Relaxed surfaces of Co3IrSi2P2 (P21)

Miller indices refer to the conventional cell with roughly a = 6.6 Å, b = 5.7 Å, c = 5.1 Å, beta = 90.1°. A slab's termination, or an adsorbate's site, needn't be the most stable one. Unless it was free, the lattice is the bulk crystal's, which may come from another functional.

A (210) slab (18 Co, 6 Ir, 12 P and 12 Si atoms), relaxed in r2SCAN with the first 26 atoms held:
48
Lattice="5.1203 0 0 0.0071 13.185 0 0 0 22.0636" pbc="T T F"
P 0.463 2.545 6.089
P 4.784 5.768 6.062
Si 0.32 8.88 6.196
Si 4.725 12.263 6.205
Co 1.316 0.57 6.796
Co 3.839 3.862 6.817
Ir 3.901 1.142 6.929
Co 1.188 4.418 6.995
Co 1.277 6.999 7.004
Co 3.825 10.313 7.028
Ir 1.245 10.892 7.136
Co 3.925 7.527 7.265
P 2.869 5.611 7.68
P 2.298 8.882 7.723
Si 2.193 2.51 7.79
Si 2.882 12.399 7.877
Si 0.328 0.776 8.774
Si 4.8 4.073 8.774
P 0.389 7.526 8.864
P 4.746 10.821 8.867
Co 1.27 5.603 9.492
Co 3.84 8.906 9.527
Co 3.858 2.158 9.749
Co 1.295 12.08 9.737
Ir 3.835 6.1 9.828
Co 1.263 9.385 9.757
Ir 1.286 2.681 9.97
Co 3.868 12.493 9.962
P 2.335 0.728 10.596
P 2.816 10.626 10.611
Si 2.907 4.157 10.731
Si 2.191 7.486 10.708
Si 0.324 5.717 11.701
Si 4.818 9.031 11.651
P 0.381 12.514 11.749
P 4.773 2.621 11.813
Co 3.808 0.708 12.239
Co 1.312 10.562 12.312
Co 1.319 1.236 12.447
Co 1.375 3.837 12.511
Co 3.79 7.078 12.571
Ir 3.852 11.117 12.569
Co 3.857 4.373 12.707
Ir 1.247 7.694 12.805
Si 3.011 9.091 13.303
Si 2.154 12.536 13.344
P 2.904 2.436 13.443
P 2.219 5.65 13.396

A (210) slab (18 Co, 6 Ir, 12 P and 12 Si atoms), relaxed in r2SCAN with the first 26 atoms held:
48
Lattice="5.1203 0 0 0.0071 13.185 0 0 0 22.0636" pbc="T T F"
P 2.909 2.43 6.083
P 2.225 5.652 6.152
Si 3.018 9.078 6.24
Si 2.143 12.517 6.18
Co 3.873 4.367 6.809
Ir 1.25 7.691 6.752
Co 1.381 3.834 7.013
Co 3.794 7.073 6.988
Ir 3.852 11.109 6.963
Co 1.308 1.23 7.06
Co 1.312 10.557 7.24
Co 3.8 0.707 7.277
P 4.776 2.614 7.731
P 0.373 12.511 7.794
Si 0.326 5.707 7.858
Si 4.821 9.027 7.908
Si 2.938 4.156 8.774
P 2.289 0.708 8.897
Si 2.19 7.496 8.851
P 2.838 10.611 8.921
Ir 1.293 2.696 9.549
Co 3.872 12.517 9.524
Ir 3.835 6.1 9.735
Co 3.858 2.158 9.815
Co 1.263 9.385 9.806
Co 1.295 12.08 9.826
Co 1.279 5.621 9.998
Co 3.833 8.936 9.992
P 0.367 7.513 10.62
P 4.788 10.82 10.639
Si 4.819 4.078 10.729
Si 0.292 0.79 10.767
Si 2.89 12.397 11.677
Si 2.194 2.5 11.768
P 2.298 8.882 11.82
P 2.876 5.608 11.87
Co 3.923 7.524 12.25
Ir 1.253 10.889 12.408
Co 1.193 4.416 12.524
Co 1.272 6.997 12.5
Co 3.836 10.311 12.481
Ir 3.899 1.139 12.632
Co 1.312 0.567 12.745
Co 3.853 3.858 12.704
Si 0.315 8.871 13.319
Si 4.729 12.252 13.335
P 0.462 2.548 13.455
P 4.794 5.765 13.462

A (210) slab with H2O added as an adsorbate (36 Co, 2 H, 12 Ir, 1 O, 24 P and 24 Si atoms), relaxed in r2SCAN with the first 52 atoms held:
99
Lattice="10.2407 0 0 0.0071 13.185 0 0 0 22.0636" pbc="T T F"
P 2.909 2.43 6.083
P 8.029 2.43 6.083
P 2.225 5.652 6.152
P 7.345 5.652 6.152
Si 3.018 9.078 6.24
Si 8.139 9.078 6.24
Si 2.143 12.517 6.18
Si 7.264 12.517 6.18
Co 3.873 4.367 6.809
Co 8.993 4.367 6.809
Ir 1.25 7.691 6.752
Ir 6.37 7.691 6.752
Co 1.381 3.834 7.013
Co 6.501 3.834 7.013
Co 3.794 7.073 6.988
Co 8.914 7.073 6.988
Ir 3.852 11.109 6.963
Ir 8.972 11.109 6.963
Co 1.308 1.23 7.06
Co 6.428 1.23 7.06
Co 1.312 10.557 7.24
Co 6.432 10.557 7.24
Co 3.8 0.707 7.277
Co 8.92 0.707 7.277
P 4.776 2.614 7.731
P 9.896 2.614 7.731
P 0.373 12.511 7.794
P 5.493 12.511 7.794
Si 0.326 5.707 7.858
Si 5.446 5.707 7.858
Si 4.821 9.027 7.908
Si 9.941 9.027 7.908
Si 2.938 4.156 8.774
Si 8.058 4.156 8.774
P 2.289 0.708 8.897
P 7.41 0.708 8.897
Si 2.19 7.496 8.851
Si 7.31 7.496 8.851
P 2.838 10.611 8.921
P 7.958 10.611 8.921
Ir 1.293 2.696 9.549
Ir 6.413 2.696 9.549
Co 3.872 12.517 9.524
Co 8.992 12.517 9.524
Ir 3.835 6.1 9.735
Ir 8.955 6.1 9.735
Co 3.858 2.158 9.815
Co 8.978 2.158 9.815
Co 1.263 9.385 9.806
Co 6.383 9.385 9.806
Co 1.295 12.08 9.826
Co 6.415 12.08 9.826
Co 1.28 5.61 9.988
Co 6.399 5.62 10.001
Co 3.835 8.937 9.994
Co 8.95 8.94 9.989
P 0.368 7.508 10.594
P 5.488 7.513 10.619
P 4.786 10.821 10.642
P 9.913 10.822 10.638
Si 4.822 4.076 10.73
Si 9.939 4.075 10.734
Si 0.29 0.79 10.768
Si 5.413 0.79 10.766
Si 2.887 12.391 11.682
Si 8.016 12.401 11.678
Si 2.191 2.497 11.769
Si 7.313 2.506 11.772
P 2.308 8.889 11.826
P 7.415 8.878 11.82
P 2.883 5.6 11.863
P 7.99 5.607 11.87
Co 3.92 7.521 12.248
Co 9.042 7.517 12.221
Ir 1.244 10.883 12.423
Ir 6.377 10.89 12.405
Co 1.194 4.421 12.527
Co 6.312 4.419 12.534
Co 1.28 7.004 12.462
Co 6.388 6.997 12.502
Co 3.842 10.307 12.493
Co 8.947 10.312 12.48
Ir 3.898 1.138 12.63
Ir 9.019 1.144 12.636
Co 1.31 0.569 12.744
Co 6.434 0.568 12.742
Co 3.852 3.855 12.704
Co 8.976 3.874 12.722
Si 0.288 8.864 13.274
Si 5.44 8.868 13.33
Si 4.733 12.254 13.334
Si 9.843 12.249 13.35
P 5.581 2.548 13.462
P 0.462 2.55 13.462
P 4.79 5.767 13.471
P 9.932 5.798 13.474
H 0.096 7.571 15.237
O 0.322 8.53 15.17
H 9.9 9.037 15.663

A (210) slab with H2O added as an adsorbate (36 Co, 2 H, 12 Ir, 1 O, 24 P and 24 Si atoms), relaxed in r2SCAN with the first 52 atoms held:
99
Lattice="10.2407 0 0 0.0071 13.185 0 0 0 22.0636" pbc="T T F"
P 0.463 2.545 6.089
P 5.583 2.545 6.089
P 4.784 5.768 6.062
P 9.905 5.768 6.062
Si 0.32 8.88 6.196
Si 5.441 8.88 6.196
Si 4.725 12.263 6.205
Si 9.845 12.263 6.205
Co 1.316 0.57 6.796
Co 6.437 0.57 6.796
Co 3.839 3.862 6.817
Co 8.96 3.862 6.817
Ir 3.901 1.142 6.929
Ir 9.022 1.142 6.929
Co 1.188 4.418 6.995
Co 6.308 4.418 6.995
Co 1.277 6.999 7.004
Co 6.397 6.999 7.004
Co 3.825 10.313 7.028
Co 8.945 10.313 7.028
Ir 1.245 10.892 7.136
Ir 6.365 10.892 7.136
Co 3.925 7.527 7.265
Co 9.045 7.527 7.265
P 2.869 5.611 7.68
P 7.99 5.611 7.68
P 2.298 8.882 7.723
P 7.418 8.882 7.723
Si 2.193 2.51 7.79
Si 7.314 2.51 7.79
Si 2.882 12.399 7.877
Si 8.002 12.399 7.877
Si 0.328 0.776 8.774
Si 5.448 0.776 8.774
Si 4.8 4.073 8.774
Si 9.92 4.073 8.774
P 0.389 7.526 8.864
P 5.509 7.526 8.864
P 4.746 10.821 8.867
P 9.866 10.821 8.867
Co 1.27 5.603 9.492
Co 6.39 5.603 9.492
Co 3.84 8.906 9.527
Co 8.96 8.906 9.527
Co 3.858 2.158 9.749
Co 8.978 2.158 9.749
Co 1.295 12.08 9.737
Co 6.415 12.08 9.737
Ir 3.835 6.1 9.828
Ir 8.955 6.1 9.828
Co 1.263 9.385 9.757
Co 6.383 9.385 9.757
Ir 1.286 2.694 9.961
Ir 6.406 2.683 9.971
Co 3.873 12.488 9.962
Co 8.984 12.494 9.965
P 2.341 0.736 10.566
P 7.452 0.73 10.596
P 2.814 10.624 10.606
P 7.938 10.626 10.612
Si 2.908 4.161 10.738
Si 8.02 4.162 10.731
Si 2.194 7.487 10.709
Si 7.312 7.487 10.708
Si 0.324 5.724 11.701
Si 5.441 5.711 11.707
Si 4.812 9.018 11.655
Si 9.943 9.04 11.655
P 4.775 2.622 11.819
P 9.882 2.632 11.803
P 0.359 12.515 11.756
P 5.514 12.519 11.751
Co 3.809 0.712 12.219
Co 8.931 0.715 12.236
Co 1.321 10.582 12.302
Co 6.428 10.559 12.305
Co 1.312 1.239 12.396
Co 6.444 1.239 12.452
Co 1.371 3.838 12.507
Co 6.494 3.835 12.518
Co 3.788 7.072 12.574
Co 8.91 7.08 12.572
Ir 3.872 11.117 12.566
Ir 8.963 11.121 12.58
Co 3.851 4.357 12.725
Co 8.976 4.379 12.704
Ir 1.248 7.696 12.806
Ir 6.366 7.69 12.803
Si 3.008 9.101 13.31
Si 8.128 9.089 13.302
Si 2.196 12.559 13.252
P 2.217 5.646 13.405
P 7.34 5.648 13.406
Si 7.272 12.543 13.363
P 2.873 2.411 13.467
P 8.03 2.439 13.454
O 2.074 12.889 15.144
H 2.239 0.674 15.214
H 2.772 12.424 15.633

A (210) slab with NH3 added as an adsorbate (36 Co, 3 H, 12 Ir, 1 N, 24 P and 24 Si atoms), relaxed in r2SCAN with the first 52 atoms held:
100
Lattice="10.2407 0 0 0.0071 13.185 0 0 0 22.0636" pbc="T T F"
P 2.909 2.43 6.083
P 8.029 2.43 6.083
P 2.225 5.652 6.152
P 7.345 5.652 6.152
Si 3.018 9.078 6.24
Si 8.139 9.078 6.24
Si 2.143 12.517 6.18
Si 7.264 12.517 6.18
Co 3.873 4.367 6.809
Co 8.993 4.367 6.809
Ir 1.25 7.691 6.752
Ir 6.37 7.691 6.752
Co 1.381 3.834 7.013
Co 6.501 3.834 7.013
Co 3.794 7.073 6.988
Co 8.914 7.073 6.988
Ir 3.852 11.109 6.963
Ir 8.972 11.109 6.963
Co 1.308 1.23 7.06
Co 6.428 1.23 7.06
Co 1.312 10.557 7.24
Co 6.432 10.557 7.24
Co 3.8 0.707 7.277
Co 8.92 0.707 7.277
P 4.776 2.614 7.731
P 9.896 2.614 7.731
P 0.373 12.511 7.794
P 5.493 12.511 7.794
Si 0.326 5.707 7.858
Si 5.446 5.707 7.858
Si 4.821 9.027 7.908
Si 9.941 9.027 7.908
Si 2.938 4.156 8.774
Si 8.058 4.156 8.774
P 2.289 0.708 8.897
P 7.41 0.708 8.897
Si 2.19 7.496 8.851
Si 7.31 7.496 8.851
P 2.838 10.611 8.921
P 7.958 10.611 8.921
Ir 1.293 2.696 9.549
Ir 6.413 2.696 9.549
Co 3.872 12.517 9.524
Co 8.992 12.517 9.524
Ir 3.835 6.1 9.735
Ir 8.955 6.1 9.735
Co 3.858 2.158 9.815
Co 8.978 2.158 9.815
Co 1.263 9.385 9.806
Co 6.383 9.385 9.806
Co 1.295 12.08 9.826
Co 6.415 12.08 9.826
Co 1.28 5.611 9.987
Co 6.4 5.62 10.002
Co 3.836 8.937 9.996
Co 8.95 8.938 9.991
P 0.366 7.508 10.597
P 5.488 7.513 10.622
P 4.787 10.82 10.642
P 9.911 10.822 10.636
Si 4.823 4.076 10.731
Si 9.938 4.075 10.731
Si 0.288 0.789 10.767
Si 5.413 0.79 10.766
Si 2.894 12.391 11.677
Si 8.019 12.396 11.679
Si 2.191 2.492 11.77
Si 7.312 2.502 11.773
P 2.3 8.888 11.836
P 7.415 8.876 11.825
P 2.885 5.596 11.86
P 7.989 5.606 11.869
Co 9.045 7.515 12.246
Co 3.914 7.52 12.257
Ir 1.247 10.89 12.407
Ir 6.376 10.888 12.402
Co 1.196 4.416 12.519
Co 6.313 4.417 12.535
Co 1.282 6.997 12.46
Co 6.386 6.997 12.506
Co 3.841 10.304 12.493
Co 8.948 10.308 12.478
Ir 3.9 1.136 12.631
Ir 9.019 1.14 12.635
Co 1.311 0.563 12.737
Co 6.435 0.563 12.74
Co 3.853 3.852 12.704
Co 8.978 3.869 12.718
Si 0.289 8.869 13.289
Si 5.437 8.869 13.335
Si 4.732 12.25 13.339
Si 9.846 12.242 13.355
P 0.465 2.542 13.466
P 5.583 2.546 13.465
P 4.788 5.763 13.473
P 9.933 5.786 13.457
N 0.584 8.718 15.195
H 1.583 8.758 15.388
H 0.228 7.815 15.513
H 0.127 9.471 15.706

A (210) slab with NH3 added as an adsorbate (36 Co, 3 H, 12 Ir, 1 N, 24 P and 24 Si atoms), relaxed in r2SCAN with the first 52 atoms held:
100
Lattice="10.2407 0 0 0.0071 13.185 0 0 0 22.0636" pbc="T T F"
P 0.463 2.545 6.089
P 5.583 2.545 6.089
P 4.784 5.768 6.062
P 9.905 5.768 6.062
Si 0.32 8.88 6.196
Si 5.441 8.88 6.196
Si 4.725 12.263 6.205
Si 9.845 12.263 6.205
Co 1.316 0.57 6.796
Co 6.437 0.57 6.796
Co 3.839 3.862 6.817
Co 8.96 3.862 6.817
Ir 3.901 1.142 6.929
Ir 9.022 1.142 6.929
Co 1.188 4.418 6.995
Co 6.308 4.418 6.995
Co 1.277 6.999 7.004
Co 6.397 6.999 7.004
Co 3.825 10.313 7.028
Co 8.945 10.313 7.028
Ir 1.245 10.892 7.136
Ir 6.365 10.892 7.136
Co 3.925 7.527 7.265
Co 9.045 7.527 7.265
P 2.869 5.611 7.68
P 7.99 5.611 7.68
P 2.298 8.882 7.723
P 7.418 8.882 7.723
Si 2.193 2.51 7.79
Si 7.314 2.51 7.79
Si 2.882 12.399 7.877
Si 8.002 12.399 7.877
Si 0.328 0.776 8.774
Si 5.448 0.776 8.774
Si 4.8 4.073 8.774
Si 9.92 4.073 8.774
P 0.389 7.526 8.864
P 5.509 7.526 8.864
P 4.746 10.821 8.867
P 9.866 10.821 8.867
Co 1.27 5.603 9.492
Co 6.39 5.603 9.492
Co 3.84 8.906 9.527
Co 8.96 8.906 9.527
Co 3.858 2.158 9.749
Co 8.978 2.158 9.749
Co 1.295 12.08 9.737
Co 6.415 12.08 9.737
Ir 3.835 6.1 9.828
Ir 8.955 6.1 9.828
Co 1.263 9.385 9.757
Co 6.383 9.385 9.757
Ir 1.286 2.692 9.96
Ir 6.405 2.681 9.972
Co 3.874 12.492 9.964
Co 8.983 12.493 9.967
P 2.345 0.736 10.57
P 7.452 0.73 10.601
P 2.818 10.622 10.605
P 7.937 10.626 10.614
Si 2.908 4.16 10.735
Si 8.016 4.164 10.732
Si 2.195 7.489 10.708
Si 7.312 7.488 10.708
Si 9.934 9.04 11.648
Si 0.322 5.73 11.702
Si 5.443 5.715 11.707
Si 4.81 9.026 11.656
P 4.776 2.621 11.82
P 9.88 2.636 11.798
P 0.367 12.511 11.761
P 5.513 12.522 11.758
Co 8.939 0.716 12.244
Co 3.801 0.714 12.252
Co 1.321 10.562 12.273
Co 6.431 10.562 12.301
Co 1.31 1.249 12.389
Co 6.447 1.239 12.459
Co 1.369 3.845 12.5
Co 6.493 3.837 12.519
Co 3.787 7.077 12.571
Co 8.907 7.084 12.571
Ir 3.869 11.121 12.567
Ir 8.966 11.125 12.59
Co 3.85 4.362 12.72
Co 8.974 4.382 12.702
Ir 1.246 7.701 12.801
Ir 6.364 7.695 12.802
Si 3.003 9.107 13.312
Si 8.129 9.092 13.309
Si 2.184 12.548 13.262
P 2.871 2.425 13.448
P 2.217 5.655 13.405
P 7.338 5.65 13.41
Si 7.276 12.543 13.371
P 8.034 2.442 13.458
N 1.609 12.635 15.1
H 0.588 12.663 15.105
H 1.949 0.308 15.529
H 1.916 11.828 15.64
